Relaxed structures from a DFT study of O on an inner site of N in free-standing monolayer MoSi2N4

They can include metastable forms and reference structures, such as a clean host or a free molecule. Learned potentials proposed many of the starting structures, and made any amorphous part.

A slab (Mo36N143OSi72, charge -1, net moment 2 μB), relaxed in HSE06:
252
Lattice="17.2989 0 0 -8.6494 14.9813 0 0 0 23" pbc="T T F"
N 1.439 0.834 8.048
N 4.324 0.833 8.036
N 7.208 0.832 8.035
N 10.091 0.832 8.035
N 12.974 0.833 8.036
N 15.86 0.834 8.048
N 0 3.326 8.048
N 2.884 3.33 8.035
N 5.766 3.329 8.036
N 8.649 3.329 8.035
N 11.532 3.329 8.036
N 14.414 3.33 8.035
N -1.442 5.826 8.036
N 1.441 5.826 8.036
N 4.325 5.826 8.036
N 7.208 5.826 8.035
N 10.091 5.826 8.035
N 12.974 5.826 8.036
N -2.883 8.323 8.035
N 0 8.323 8.035
N 2.883 8.323 8.035
N 5.766 8.323 8.035
N 8.649 8.323 8.035
N 11.532 8.323 8.035
N -4.325 10.82 8.035
N -1.442 10.82 8.034
N 1.441 10.82 8.034
N 4.324 10.82 8.035
N 7.208 10.819 8.036
N 10.091 10.819 8.036
N -5.767 13.317 8.036
N -2.884 13.317 8.035
N 0 13.317 8.034
N 2.883 13.317 8.035
N 5.766 13.317 8.036
N 8.649 13.315 8.035
Si 2.885 1.666 8.539
Si 5.767 1.665 8.542
Si 8.649 1.665 8.541
Si 11.531 1.665 8.542
Si 14.414 1.666 8.539
Si -1.444 4.162 8.539
Si 1.443 4.162 8.539
Si 4.327 4.163 8.542
Si 7.208 4.162 8.542
Si 10.09 4.162 8.542
Si 12.972 4.163 8.542
Si -2.884 6.659 8.542
Si 0 6.659 8.542
Si 2.884 6.659 8.542
Si 5.767 6.659 8.542
Si 8.649 6.658 8.541
Si 11.532 6.659 8.542
Si -4.325 9.155 8.541
Si -1.442 9.156 8.541
Si 1.441 9.156 8.541
Si 4.325 9.155 8.541
Si 7.208 9.154 8.542
Si 10.091 9.154 8.542
Si 8.649 11.65 8.542
Si -5.766 11.651 8.542
Si -2.883 11.652 8.541
Si 0 11.652 8.54
Si 2.883 11.652 8.541
Si 5.766 11.651 8.542
Si -7.208 14.147 8.539
Si -4.324 14.149 8.542
Si -1.441 14.149 8.541
Si 1.441 14.149 8.541
Si 4.324 14.149 8.542
Si 7.208 14.147 8.539
Si 0 1.665 8.567
N 0 1.665 10.301
N 2.887 1.671 10.271
N 5.768 1.665 10.272
N 8.649 1.665 10.271
N 11.53 1.665 10.272
N 14.412 1.671 10.271
N -1.45 4.161 10.271
N 1.449 4.161 10.271
N 4.327 4.163 10.273
N 7.209 4.162 10.272
N 10.09 4.162 10.272
N 12.971 4.163 10.273
N -2.885 6.66 10.272
N 0 6.658 10.272
N 2.884 6.66 10.272
N 5.767 6.659 10.272
N 8.649 6.658 10.271
N 11.531 6.659 10.272
N -4.325 9.155 10.271
N -1.442 9.156 10.271
N 1.441 9.156 10.271
N 4.325 9.155 10.271
N 7.207 9.154 10.272
N 10.091 9.154 10.272
N -5.766 11.65 10.272
N 5.765 11.65 10.272
N 8.649 11.649 10.273
N -2.883 11.652 10.271
N 0 11.652 10.27
N 2.882 11.652 10.271
N -7.212 14.142 10.271
N -4.326 14.149 10.272
N -1.441 14.148 10.271
N 1.441 14.148 10.271
N 4.325 14.149 10.272
N 7.212 14.142 10.271
Mo 2.883 0 11.498
Mo 5.768 -0.001 11.499
Mo 8.649 0 11.499
Mo 11.53 -0.001 11.499
Mo 14.416 0 11.498
Mo 1.467 2.512 11.496
Mo 4.331 2.498 11.501
Mo 7.21 2.497 11.5
Mo 10.089 2.497 11.5
Mo 12.967 2.498 11.501
Mo 15.831 2.512 11.496
Mo 0 4.994 11.498
Mo 2.887 4.999 11.501
Mo 5.769 4.995 11.501
Mo 8.649 4.995 11.501
Mo 11.53 4.995 11.501
Mo 14.411 4.999 11.501
Mo -4.326 7.492 11.5
Mo -1.442 7.493 11.499
Mo 1.441 7.493 11.499
Mo 4.326 7.492 11.5
Mo 7.208 7.49 11.5
Mo 10.09 7.49 11.5
Mo -5.766 9.986 11.5
Mo -2.883 9.988 11.499
Mo 0 9.989 11.499
Mo 2.883 9.988 11.499
Mo 5.765 9.986 11.5
Mo 8.649 9.985 11.5
Mo -4.323 12.483 11.499
Mo -1.441 12.484 11.499
Mo 1.44 12.484 11.499
Mo 4.323 12.483 11.499
Mo 7.205 12.478 11.501
Mo 10.093 12.478 11.501
Mo 8.649 14.951 11.496
N 2.886 1.667 12.724
N 5.769 1.664 12.728
N 8.649 1.664 12.729
N 11.529 1.664 12.728
N 14.412 1.666 12.724
N -1.445 4.163 12.724
N 1.445 4.164 12.724
N 4.327 4.163 12.729
N 7.209 4.162 12.729
N 10.09 4.162 12.729
N 12.971 4.163 12.729
N -2.884 6.661 12.728
N 0 6.657 12.726
N 2.884 6.661 12.728
N 5.767 6.659 12.729
N 8.649 6.658 12.73
N 11.532 6.659 12.729
N -4.325 9.155 12.729
N -1.441 9.156 12.728
N 1.441 9.156 12.728
N 4.324 9.155 12.729
N 7.207 9.154 12.729
N 10.091 9.154 12.729
N -5.765 11.65 12.728
N 5.764 11.65 12.728
N 8.649 11.649 12.729
N -2.883 11.652 12.728
N 0 11.652 12.728
N 2.882 11.652 12.728
N -7.208 14.145 12.724
N -4.326 14.15 12.726
N -1.441 14.148 12.728
N 1.441 14.148 12.728
N 4.326 14.15 12.726
N 7.208 14.145 12.724
O 0 1.665 12.8
Si 0 1.665 14.511
Si 2.893 1.669 14.453
Si 5.77 1.665 14.457
Si 8.649 1.665 14.458
Si 11.529 1.665 14.457
Si 14.405 1.669 14.453
Si -1.451 4.168 14.453
Si 1.45 4.168 14.453
Si 4.33 4.164 14.458
Si 7.209 4.162 14.458
Si 10.089 4.162 14.458
Si 12.969 4.164 14.458
Si -2.886 6.661 14.457
Si 0 6.661 14.454
Si 2.885 6.661 14.457
Si 5.767 6.659 14.458
Si 8.649 6.658 14.459
Si 11.531 6.659 14.458
Si -4.325 9.155 14.458
Si -1.442 9.156 14.457
Si 1.441 9.156 14.457
Si 4.324 9.155 14.458
Si 7.207 9.154 14.458
Si 10.091 9.154 14.458
Si -5.765 11.649 14.457
Si 5.765 11.649 14.457
Si 8.649 11.646 14.458
Si -2.882 11.652 14.457
Si 0 11.652 14.458
Si 2.882 11.652 14.457
Si -7.207 14.138 14.453
Si -4.322 14.147 14.454
Si -1.441 14.148 14.457
Si 1.44 14.148 14.457
Si 4.322 14.147 14.454
Si 7.206 14.138 14.453
N 1.439 0.833 14.946
N 15.859 0.833 14.946
N 0 3.327 14.946
N 4.324 0.832 14.962
N 7.208 0.832 14.965
N 10.091 0.832 14.965
N 12.974 0.832 14.963
N 2.884 3.33 14.964
N 5.767 3.329 14.966
N 8.649 3.329 14.966
N 11.532 3.329 14.966
N 14.415 3.329 14.964
N -1.441 5.826 14.962
N 1.441 5.826 14.962
N 4.324 5.827 14.966
N 7.208 5.826 14.966
N 10.091 5.826 14.966
N 12.974 5.827 14.966
N -2.883 8.323 14.965
N 0 8.322 14.963
N 2.882 8.323 14.965
N 5.766 8.323 14.966
N 8.649 8.323 14.966
N 11.533 8.323 14.966
N -4.324 10.82 14.965
N -1.442 10.82 14.965
N 1.441 10.82 14.965
N 4.324 10.82 14.965
N 7.207 10.819 14.966
N 10.091 10.819 14.966
N -5.767 13.317 14.962
N -2.884 13.317 14.963
N 0 13.316 14.965
N 2.883 13.317 14.964
N 5.766 13.317 14.962
N 8.649 13.316 14.964

A slab (Mo36N143OSi72, charge +1), relaxed in rev-vdW-DF2:
252
Lattice="17.4158 0 0 -8.7079 15.0825 0 0 0 23" pbc="T T F"
N 1.448 0.84 8.022
N 4.353 0.839 8.016
N 7.256 0.838 8.014
N 10.16 0.838 8.014
N 13.063 0.839 8.016
N 15.967 0.84 8.022
N 0 3.348 8.022
N 2.904 3.352 8.011
N 5.806 3.352 8.014
N 8.708 3.352 8.014
N 11.61 3.352 8.014
N 14.512 3.352 8.011
N -1.451 5.864 8.016
N 1.451 5.864 8.016
N 4.354 5.866 8.014
N 7.257 5.866 8.014
N 10.159 5.865 8.014
N 13.061 5.865 8.014
N -2.903 8.378 8.014
N 0 8.378 8.015
N 2.903 8.379 8.014
N 5.806 8.379 8.014
N 8.708 8.379 8.014
N 11.61 8.379 8.013
N -4.355 10.893 8.014
N -1.452 10.893 8.014
N 1.452 10.893 8.014
N 4.355 10.893 8.014
N 7.257 10.892 8.014
N 10.159 10.892 8.014
N -5.807 13.407 8.015
N -2.904 13.407 8.015
N 0 13.407 8.014
N 2.904 13.407 8.015
N 5.807 13.407 8.016
N 8.708 13.405 8.011
Si 0 1.676 8.52
Si 2.904 1.678 8.501
Si 5.807 1.677 8.508
Si 8.708 1.677 8.508
Si 11.609 1.677 8.508
Si 14.512 1.678 8.502
Si -1.454 4.19 8.502
Si 1.454 4.19 8.501
Si 4.357 4.191 8.507
Si 7.258 4.191 8.508
Si 10.158 4.191 8.509
Si 13.059 4.191 8.507
Si -2.904 6.704 8.508
Si 0 6.704 8.508
Si 2.904 6.704 8.508
Si 5.807 6.704 8.508
Si 8.708 6.703 8.509
Si 11.609 6.704 8.508
Si -4.355 9.217 8.508
Si -1.452 9.217 8.508
Si 1.452 9.217 8.508
Si 4.355 9.217 8.508
Si 7.257 9.216 8.508
Si 10.159 9.216 8.508
Si -5.806 11.729 8.507
Si -2.903 11.731 8.508
Si 0 11.731 8.509
Si 2.903 11.731 8.509
Si 5.806 11.729 8.508
Si 8.708 11.728 8.507
Si -7.258 14.243 8.501
Si -4.354 14.244 8.508
Si -1.451 14.245 8.508
Si 1.451 14.245 8.509
Si 4.354 14.244 8.509
Si 7.258 14.243 8.502
N 0 1.676 10.277
N 2.898 1.687 10.253
N 5.804 1.678 10.255
N 8.708 1.677 10.255
N 11.611 1.677 10.255
N 14.517 1.687 10.253
N -1.459 4.18 10.253
N 1.459 4.18 10.253
N 4.355 4.19 10.255
N 7.257 4.19 10.255
N 10.159 4.19 10.255
N 13.061 4.19 10.255
N -2.904 6.702 10.255
N 0 6.698 10.255
N 2.904 6.702 10.255
N 5.806 6.703 10.255
N 8.708 6.703 10.255
N 11.61 6.703 10.255
N -4.355 9.217 10.254
N -1.452 9.215 10.255
N 1.452 9.215 10.255
N 4.355 9.217 10.255
N 7.257 9.217 10.255
N 10.159 9.216 10.255
N -5.807 11.731 10.254
N -2.904 11.731 10.254
N 0 11.731 10.255
N 2.904 11.731 10.255
N 5.807 11.731 10.255
N 8.708 11.73 10.255
N -7.269 14.243 10.253
N -4.359 14.248 10.255
N -1.452 14.246 10.255
N 1.453 14.246 10.255
N 4.359 14.247 10.255
N 7.269 14.243 10.253
Mo 2.897 0.003 11.497
Mo 5.804 0.001 11.499
Mo 8.708 0.001 11.5
Mo 11.612 0.001 11.5
Mo 14.519 0.003 11.498
Mo 1.465 2.522 11.499
Mo 4.357 2.516 11.502
Mo 7.257 2.515 11.5
Mo 10.159 2.515 11.501
Mo 13.059 2.516 11.502
Mo 15.951 2.522 11.5
Mo 0 5.021 11.498
Mo 2.906 5.029 11.502
Mo 5.807 5.028 11.501
Mo 8.708 5.028 11.501
Mo 11.609 5.028 11.501
Mo 14.51 5.029 11.502
Mo -4.355 7.541 11.5
Mo -1.452 7.539 11.499
Mo 1.452 7.539 11.499
Mo 4.355 7.541 11.5
Mo 7.257 7.541 11.501
Mo 10.159 7.541 11.501
Mo -5.806 10.054 11.5
Mo -2.903 10.055 11.499
Mo 0 10.054 11.499
Mo 2.903 10.055 11.5
Mo 5.806 10.054 11.5
Mo 8.708 10.053 11.501
Mo -4.356 12.569 11.499
Mo -1.452 12.569 11.499
Mo 1.452 12.569 11.499
Mo 4.356 12.569 11.5
Mo 7.257 12.566 11.502
Mo 10.159 12.566 11.501
Mo 8.708 15.067 11.499
N 2.9 1.68 12.744
N 5.805 1.677 12.745
N 8.708 1.676 12.746
N 11.611 1.677 12.746
N 14.516 1.68 12.744
N -1.454 4.185 12.744
N 1.454 4.185 12.744
N 4.355 4.19 12.748
N 7.257 4.19 12.747
N 10.159 4.19 12.747
N 13.06 4.191 12.748
N -2.903 6.703 12.745
N 0 6.697 12.743
N 2.903 6.703 12.745
N 5.806 6.703 12.747
N 8.708 6.703 12.747
N 11.61 6.704 12.747
N -4.354 9.217 12.745
N -1.451 9.215 12.744
N 1.451 9.215 12.744
N 4.354 9.217 12.746
N 7.257 9.217 12.747
N 10.159 9.217 12.746
N -5.806 11.731 12.745
N -2.904 11.732 12.744
N 0 11.731 12.744
N 2.904 11.732 12.744
N 5.806 11.731 12.745
N 8.708 11.729 12.748
N -7.261 14.244 12.744
N -4.359 14.248 12.742
N -1.453 14.246 12.744
N 1.453 14.245 12.744
N 4.359 14.248 12.743
N 7.262 14.245 12.744
O 0 1.676 12.819
Si 2.913 1.681 14.49
Si 5.809 1.677 14.491
Si 8.708 1.676 14.492
Si 11.607 1.677 14.492
Si 14.503 1.681 14.491
Si -1.461 4.196 14.491
Si 1.461 4.196 14.491
Si 4.36 4.193 14.494
Si 7.258 4.191 14.493
Si 10.157 4.191 14.493
Si 13.056 4.193 14.494
Si -2.906 6.706 14.491
Si 0 6.706 14.488
Si 2.906 6.706 14.491
Si 5.807 6.704 14.493
Si 8.708 6.703 14.493
Si 11.609 6.704 14.493
Si -4.354 9.217 14.491
Si -1.452 9.218 14.49
Si 1.452 9.218 14.49
Si 4.354 9.217 14.491
Si 7.257 9.215 14.492
Si 10.159 9.215 14.492
Si -5.805 11.727 14.491
Si -2.902 11.73 14.489
Si 0 11.731 14.489
Si 2.902 11.73 14.49
Si 5.805 11.727 14.492
Si 8.708 11.724 14.493
Si -7.256 14.233 14.49
Si -4.352 14.243 14.488
Si -1.451 14.245 14.49
Si 1.451 14.245 14.49
Si 4.352 14.243 14.489
Si 7.256 14.233 14.491
Si 0 1.675 14.569
N 1.45 0.838 14.974
N 4.353 0.838 14.984
N 7.256 0.838 14.986
N 10.159 0.838 14.987
N 13.063 0.838 14.985
N 15.966 0.838 14.974
N 0 3.351 14.974
N 2.904 3.352 14.989
N 5.806 3.351 14.989
N 8.708 3.351 14.988
N 11.61 3.352 14.989
N 14.512 3.353 14.989
N -1.451 5.864 14.984
N 1.451 5.864 14.984
N 4.354 5.866 14.989
N 7.257 5.866 14.988
N 10.159 5.866 14.988
N 13.062 5.867 14.989
N -2.902 8.379 14.986
N 0 8.378 14.984
N 2.902 8.379 14.986
N 5.805 8.379 14.988
N 8.708 8.379 14.988
N 11.611 8.38 14.988
N -4.354 10.893 14.986
N -1.452 10.893 14.985
N 1.451 10.893 14.985
N 4.354 10.893 14.987
N 7.256 10.892 14.988
N 10.16 10.892 14.988
N -5.806 13.407 14.984
N -2.904 13.407 14.984
N 0 13.407 14.985
N 2.904 13.407 14.985
N 5.806 13.407 14.985
N 8.708 13.405 14.988

A slab (Mo36N143OSi72, net moment 1 μB), relaxed in rev-vdW-DF2:
252
Lattice="17.4158 0 0 -8.7079 15.0825 0 0 0 23" pbc="T T F"
N 1.448 0.839 8.021
N 4.353 0.838 8.012
N 7.256 0.838 8.011
N 10.159 0.838 8.011
N 13.063 0.838 8.012
N 15.967 0.839 8.02
N 0 3.348 8.021
N 2.904 3.352 8.009
N 5.806 3.352 8.011
N 8.708 3.352 8.011
N 11.61 3.352 8.011
N 14.512 3.352 8.009
N -1.452 5.864 8.012
N 1.451 5.864 8.012
N 4.354 5.866 8.011
N 7.257 5.865 8.011
N 10.159 5.865 8.011
N 13.061 5.865 8.011
N -2.903 8.379 8.011
N 0 8.378 8.011
N 2.903 8.379 8.011
N 5.805 8.379 8.011
N 8.708 8.379 8.011
N 11.61 8.379 8.011
N -4.354 10.893 8.011
N -1.452 10.893 8.011
N 1.451 10.893 8.011
N 4.354 10.893 8.011
N 7.257 10.892 8.011
N 10.159 10.892 8.011
N -5.806 13.407 8.012
N -2.903 13.407 8.011
N 0 13.407 8.011
N 2.903 13.407 8.011
N 5.806 13.407 8.012
N 8.708 13.405 8.009
Si 0 1.676 8.531
Si 2.904 1.677 8.508
Si 5.807 1.677 8.513
Si 8.708 1.676 8.513
Si 11.609 1.677 8.513
Si 14.512 1.677 8.508
Si -1.454 4.19 8.508
Si 1.453 4.19 8.508
Si 4.356 4.191 8.513
Si 7.257 4.19 8.513
Si 10.158 4.19 8.513
Si 13.059 4.191 8.513
Si -2.904 6.704 8.513
Si 0 6.704 8.513
Si 2.904 6.704 8.513
Si 5.806 6.704 8.513
Si 8.708 6.703 8.513
Si 11.609 6.704 8.513
Si -4.354 9.217 8.513
Si -1.452 9.217 8.513
Si 1.451 9.217 8.513
Si 4.354 9.217 8.513
Si 7.257 9.216 8.513
Si 10.159 9.216 8.513
Si -5.805 11.729 8.513
Si -2.903 11.731 8.513
Si 0 11.731 8.513
Si 2.902 11.731 8.513
Si 5.805 11.729 8.513
Si 8.708 11.728 8.513
Si -7.257 14.243 8.508
Si -4.354 14.244 8.513
Si -1.451 14.245 8.513
Si 1.451 14.245 8.513
Si 4.353 14.244 8.513
Si 7.257 14.243 8.508
N 0 1.676 10.281
N 2.902 1.685 10.255
N 5.806 1.677 10.256
N 8.708 1.676 10.256
N 11.61 1.677 10.256
N 14.514 1.685 10.255
N -1.459 4.184 10.255
N 1.459 4.184 10.255
N 4.356 4.191 10.257
N 7.257 4.19 10.256
N 10.159 4.19 10.256
N 13.06 4.191 10.257
N -2.904 6.703 10.256
N 0 6.7 10.256
N 2.904 6.703 10.256
N 5.806 6.704 10.256
N 8.708 6.703 10.256
N 11.61 6.703 10.256
N -4.354 9.217 10.256
N -1.452 9.216 10.256
N 1.451 9.216 10.256
N 4.354 9.217 10.255
N 7.257 9.216 10.256
N 10.159 9.216 10.256
N -5.806 11.73 10.256
N -2.903 11.731 10.256
N 0 11.731 10.255
N 2.903 11.731 10.256
N 5.806 11.73 10.256
N 8.708 11.729 10.257
N -7.265 14.241 10.255
N -4.357 14.246 10.256
N -1.452 14.245 10.256
N 1.452 14.245 10.256
N 4.357 14.246 10.256
N 7.265 14.241 10.255
Mo 2.899 0.002 11.498
Mo 5.805 0 11.499
Mo 8.708 0 11.499
Mo 11.611 0 11.499
Mo 14.517 0.002 11.498
Mo 1.47 2.525 11.498
Mo 4.358 2.515 11.501
Mo 7.258 2.514 11.5
Mo 10.158 2.514 11.5
Mo 13.058 2.515 11.502
Mo 15.945 2.525 11.498
Mo 0 5.023 11.498
Mo 2.906 5.03 11.501
Mo 5.807 5.029 11.501
Mo 8.708 5.028 11.501
Mo 11.608 5.029 11.501
Mo 14.51 5.03 11.502
Mo -4.355 7.542 11.5
Mo -1.452 7.541 11.499
Mo 1.451 7.541 11.499
Mo 4.355 7.542 11.5
Mo 7.257 7.541 11.501
Mo 10.159 7.541 11.501
Mo -5.805 10.054 11.5
Mo -2.903 10.055 11.499
Mo 0 10.055 11.499
Mo 2.903 10.055 11.499
Mo 5.805 10.054 11.5
Mo 8.708 10.053 11.501
Mo -4.354 12.569 11.499
Mo -1.451 12.569 11.499
Mo 1.451 12.569 11.499
Mo 4.354 12.569 11.499
Mo 7.256 12.564 11.501
Mo 10.16 12.564 11.501
Mo 8.708 15.061 11.498
N 2.903 1.679 12.741
N 5.806 1.676 12.744
N 8.708 1.676 12.744
N 11.609 1.676 12.744
N 14.513 1.679 12.742
N -1.455 4.188 12.742
N 1.454 4.188 12.742
N 4.356 4.191 12.746
N 7.257 4.19 12.745
N 10.159 4.19 12.745
N 13.06 4.191 12.746
N -2.903 6.704 12.744
N 0 6.699 12.741
N 2.903 6.704 12.744
N 5.806 6.704 12.745
N 8.708 6.703 12.745
N 11.61 6.704 12.745
N -4.354 9.217 12.744
N -1.451 9.216 12.743
N 1.451 9.216 12.743
N 4.354 9.217 12.744
N 7.256 9.216 12.745
N 10.159 9.216 12.745
N -5.805 11.73 12.744
N -2.903 11.731 12.743
N 0 11.731 12.743
N 2.903 11.731 12.743
N 5.805 11.73 12.744
N 8.708 11.729 12.746
N -7.259 14.243 12.741
N -4.358 14.247 12.741
N -1.452 14.245 12.743
N 1.452 14.245 12.743
N 4.357 14.247 12.741
N 7.259 14.243 12.741
O 0 1.676 12.818
Si 2.913 1.681 14.484
Si 5.809 1.677 14.486
Si 8.708 1.676 14.486
Si 11.607 1.677 14.486
Si 14.503 1.681 14.484
Si -1.461 4.196 14.484
Si 1.461 4.196 14.484
Si 4.36 4.193 14.488
Si 7.258 4.19 14.487
Si 10.157 4.19 14.487
Si 13.056 4.193 14.488
Si -2.905 6.706 14.486
Si 0 6.706 14.483
Si 2.905 6.706 14.486
Si 5.807 6.704 14.487
Si 8.708 6.703 14.488
Si 11.609 6.704 14.487
Si -4.354 9.217 14.486
Si -1.452 9.218 14.485
Si 1.451 9.218 14.485
Si 4.354 9.217 14.486
Si 7.256 9.215 14.487
Si 10.159 9.215 14.487
Si -5.804 11.727 14.486
Si -2.902 11.73 14.485
Si 0 11.731 14.485
Si 2.902 11.73 14.485
Si 5.804 11.727 14.486
Si 8.708 11.724 14.487
Si -7.256 14.233 14.484
Si -4.352 14.243 14.483
Si -1.451 14.244 14.485
Si 1.45 14.244 14.485
Si 4.352 14.243 14.483
Si 7.256 14.233 14.484
Si 0 1.676 14.556
N 1.45 0.839 14.974
N 4.353 0.838 14.987
N 7.256 0.837 14.989
N 10.159 0.837 14.989
N 13.062 0.838 14.987
N 15.966 0.839 14.975
N 0 3.35 14.975
N 2.904 3.352 14.99
N 5.806 3.351 14.991
N 8.708 3.351 14.991
N 11.61 3.351 14.991
N 14.512 3.352 14.99
N -1.451 5.865 14.987
N 1.451 5.865 14.987
N 4.354 5.866 14.991
N 7.257 5.865 14.991
N 10.159 5.865 14.991
N 13.061 5.866 14.991
N -2.902 8.379 14.989
N 0 8.378 14.987
N 2.902 8.379 14.989
N 5.805 8.379 14.991
N 8.708 8.379 14.991
N 11.611 8.379 14.991
N -4.354 10.893 14.989
N -1.451 10.893 14.988
N 1.451 10.893 14.988
N 4.353 10.893 14.989
N 7.256 10.892 14.991
N 10.16 10.892 14.991
N -5.806 13.407 14.987
N -2.904 13.407 14.987
N 0 13.407 14.988
N 2.903 13.407 14.987
N 5.806 13.407 14.987
N 8.708 13.405 14.99
